Relaxed structures: V(110) on Sc2O3(110) (bixbyite structure)

The metal film is strained to fit the substrate, and the learned potential PET-MAD placed it. DFT then relaxed the substrate's upper half and the film's two nearest planes, with the rest of the film rigid.

The strained film alone (48 V atoms), relaxed in r2SCAN+rVV10:
48
Lattice="-2.8328 8.0123 0 -8.4983 0 0 0 0 32.1361" pbc="T T F"
V -3.787 0.478 20.07
V -6.177 1.132 20.079
V -8.568 1.788 20.084
V -2.47 2.437 20.073
V -4.833 3.112 20.092
V -7.188 3.791 20.088
V -9.527 4.45 20.092
V -3.36 5.142 20.089
V -5.678 5.816 20.085
V -8.017 6.489 20.09
V -10.376 7.172 20.093
V -4.237 7.839 20.075
V -8.056 0.471 22.283
V -1.93 1.141 22.28
V -4.291 1.805 22.276
V -6.66 2.469 22.284
V -9.021 3.137 22.285
V -2.889 3.809 22.282
V -5.241 4.476 22.275
V -7.595 5.143 22.269
V -9.944 5.813 22.272
V -3.801 6.485 22.272
V -6.159 7.15 22.275
V -8.519 7.818 22.282
V -3.814 0.472 24.486
V -6.175 1.14 24.486
V -8.535 1.807 24.486
V -2.398 2.475 24.486
V -4.758 3.143 24.486
V -7.119 3.811 24.486
V -9.48 4.478 24.486
V -3.342 5.146 24.486
V -5.703 5.814 24.486
V -8.063 6.481 24.486
V -10.424 7.149 24.486
V -4.286 7.817 24.486
V -8.063 0.472 26.59
V -1.926 1.14 26.59
V -4.286 1.807 26.59
V -6.647 2.475 26.59
V -9.008 3.143 26.59
V -2.87 3.811 26.59
V -5.23 4.478 26.59
V -7.591 5.146 26.59
V -9.952 5.814 26.59
V -3.814 6.481 26.59
V -6.175 7.149 26.59
V -8.535 7.817 26.59

The substrate's slab alone (48 O and 32 Sc atoms), relaxed in r2SCAN+rVV10:
80
Lattice="-2.8328 8.0123 0 -8.4983 0 0 0 0 32.1361" pbc="T T F"
O -3.142 1.201 5.5
O -3.72 6.732 5.508
Sc -7.443 5.086 5.617
O -8.065 7.026 5.58
O -6.386 3.327 5.669
Sc -4.467 2.662 5.793
O -9.337 4.728 5.83
Sc -10.151 6.725 5.796
O -7.642 0.672 5.874
Sc -1.221 0.722 5.96
O -3.653 3.979 7
Sc -6.903 7.855 7.01
Sc -7.137 2.012 7.245
O -6.36 5.746 7.156
O -9.188 2.316 7.304
Sc -4.261 5.977 7.326
O -5.024 1.665 7.42
Sc -1.625 4.112 7.621
O -2.196 6.198 7.683
O -4.843 7.965 7.674
O -7.681 0.731 8.933
Sc -4.477 3.147 8.887
O -7.677 7.304 8.915
O -6.605 3.238 8.996
Sc -1.202 1.279 9.107
Sc -6.884 5.287 9.134
O -8.908 4.862 9.195
O -2.437 3.002 9.269
O -4.722 5.174 9.267
Sc -9.705 6.878 9.362
O -2.162 0.096 10.507
Sc -6.889 1.864 10.559
O -4.737 2.042 10.587
Sc -1.422 4.009 10.836
O -2.42 5.863 10.77
Sc -7.082 8.01 10.808
O -8.91 2.149 10.91
O -6.601 5.97 11.083
Sc -4.452 6.153 11.085
O -9.168 7.912 11.157
Sc -1.623 1.147 12.319
O -6.604 2.821 12.402
O -8.908 4.99 12.41
O -2.429 3.139 12.473
Sc -4.459 2.721 12.59
Sc -10.119 6.715 12.57
O -3.655 0.722 12.72
O -4.739 4.774 12.662
O -3.655 7.283 12.732
Sc -6.884 4.873 12.848
O -0.678 1.776 14.045
O -9.3 7.995 13.977
Sc -9.713 3.849 14.051
Sc -7.085 2.002 14.259
Sc -4.259 6.008 14.293
O -6.333 6.34 14.259
O -2.172 5.66 14.366
Sc -4.47 0.152 14.513
O -5.009 2.231 14.574
O -7.677 4.009 14.651
Sc -10.151 7.106 15.805
O -2.044 3.248 15.867
O -4.857 4.715 15.919
O -3.761 7.242 15.9
O -7.569 1.198 16.133
Sc -1.217 1.267 16.063
Sc -6.862 5.294 16.142
O -3.283 0.88 16.156
O -8.081 7.011 16.218
Sc -4.114 2.84 16.459
O -7.792 4.085 17.477
Sc -4.012 5.781 17.463
O -10.416 5.99 17.459
Sc -1.465 3.984 17.646
Sc -7.094 7.987 17.61
O -5.344 1.708 17.816
Sc -7.347 2.216 17.805
O -5.894 6.429 17.837
O -0.845 1.958 17.983
O -3.442 3.921 18.064

The strained film alone (48 V atoms), relaxed in r2SCAN+rVV10:
48
Lattice="-2.8328 8.0123 0 -8.4983 0 0 0 0 32.1361" pbc="T T F"
V -6.435 0.649 20.05
V -8.795 1.316 20.05
V -2.658 1.984 20.05
V -5.018 2.652 20.05
V -7.379 3.319 20.05
V -9.74 3.987 20.05
V -3.602 4.655 20.05
V -5.963 5.322 20.05
V -8.323 5.99 20.05
V -10.684 6.658 20.05
V -4.546 7.325 20.05
V -6.907 7.993 20.05
V -2.187 0.648 22.243
V -4.548 1.315 22.243
V -6.908 1.983 22.243
V -9.269 2.651 22.243
V -3.131 3.318 22.243
V -5.492 3.986 22.243
V -7.853 4.654 22.243
V -10.213 5.321 22.243
V -4.076 5.989 22.243
V -6.436 6.657 22.243
V -8.797 7.325 22.243
V -11.158 7.992 22.243
V -6.439 0.645 24.444
V -8.8 1.313 24.444
V -2.662 1.981 24.444
V -5.023 2.648 24.444
V -7.383 3.316 24.444
V -9.744 3.984 24.444
V -3.606 4.651 24.444
V -5.967 5.319 24.444
V -8.328 5.987 24.444
V -10.688 6.655 24.444
V -4.551 7.322 24.444
V -6.911 7.99 24.444
V -2.19 0.645 26.548
V -4.55 1.313 26.548
V -6.911 1.981 26.548
V -9.272 2.648 26.548
V -3.134 3.316 26.548
V -5.495 3.984 26.548
V -7.855 4.651 26.548
V -10.216 5.319 26.548
V -4.078 5.987 26.548
V -6.439 6.655 26.548
V -8.8 7.322 26.548
V -11.16 7.99 26.548
